Relaxed structures: P3121 Te(10-10) on P42/mnm SnO2(101)

4 cells of Te(10-10) on 4 of SnO2(101), with [1-21-3] along [1-1-1]; the film is strained by +3.4% and −0.9% in the plane and −1.9% along its normal. The learned potential PET-MAD placed the film on the substrate, for up to three pairs of terminations. DFT then relaxed up to 6 Å on each side of the interface, with the rest of the substrate held and the rest of the film rigid, and the same atoms of each slab alone.

The strained slab of P3121 Te(10-10) alone (Te72), relaxed in r2SCAN+rVV10:
72
Lattice="4.7519 5.7317 0 -9.5039 11.4633 0 0 0 34.56" pbc="T T F"
Te 0.871 2.436 6.86
Te -0.317 6.735 6.861
Te -7.445 9.601 6.86
Te -1.505 11.034 6.86
Te -1.865 4.577 7.794
Te 4.075 6.01 7.794
Te -3.053 8.876 7.794
Te -4.24 13.175 7.794
Te -4.288 5.809 8.782
Te 1.652 7.241 8.783
Te -5.476 10.107 8.783
Te -6.664 14.406 8.782
Te 0.257 4.586 10.602
Te -0.931 8.885 10.602
Te -8.059 11.751 10.602
Te -2.119 13.184 10.602
Te -1.282 2.379 11.603
Te -2.47 6.678 11.603
Te -3.658 10.977 11.603
Te -4.846 15.275 11.603
Te 2.246 4.989 12.579
Te -4.882 7.854 12.579
Te 1.058 9.287 12.579
Te -6.07 12.153 12.579
Te 0.852 2.396 14.359
Te -0.337 6.695 14.359
Te -7.464 9.561 14.359
Te -1.524 10.993 14.359
Te -1.876 4.529 15.399
Te 4.064 5.961 15.399
Te -3.064 8.827 15.399
Te -4.252 13.126 15.399
Te -4.288 5.705 16.374
Te 1.652 7.138 16.374
Te -5.476 10.004 16.374
Te -6.664 14.303 16.374
Te 0.257 4.545 18.154
Te -0.93 8.844 18.154
Te -8.058 11.71 18.154
Te -2.119 13.143 18.154
Te -1.282 2.379 19.194
Te -2.47 6.678 19.194
Te -3.658 10.977 19.194
Te -4.846 15.275 19.194
Te 2.246 4.989 20.17
Te -4.882 7.854 20.17
Te 1.058 9.287 20.17
Te -6.07 12.153 20.17
Te 0.852 2.396 21.949
Te -0.337 6.695 21.949
Te -7.464 9.561 21.949
Te -1.524 10.993 21.949
Te -1.876 4.529 22.989
Te 4.064 5.961 22.989
Te -3.064 8.827 22.989
Te -4.252 13.126 22.989
Te -4.306 5.663 23.963
Te 1.634 7.096 23.963
Te -5.494 9.961 23.963
Te -6.682 14.26 23.963
Te 0.216 4.388 25.817
Te -0.972 8.687 25.817
Te -8.099 11.553 25.817
Te -2.16 12.986 25.817
Te -1.306 2.207 26.899
Te -2.494 6.505 26.899
Te -3.682 10.804 26.899
Te -4.87 15.103 26.899
Te 2.228 4.706 27.79
Te -4.9 7.572 27.79
Te 1.04 9.005 27.79
Te -6.088 11.871 27.79
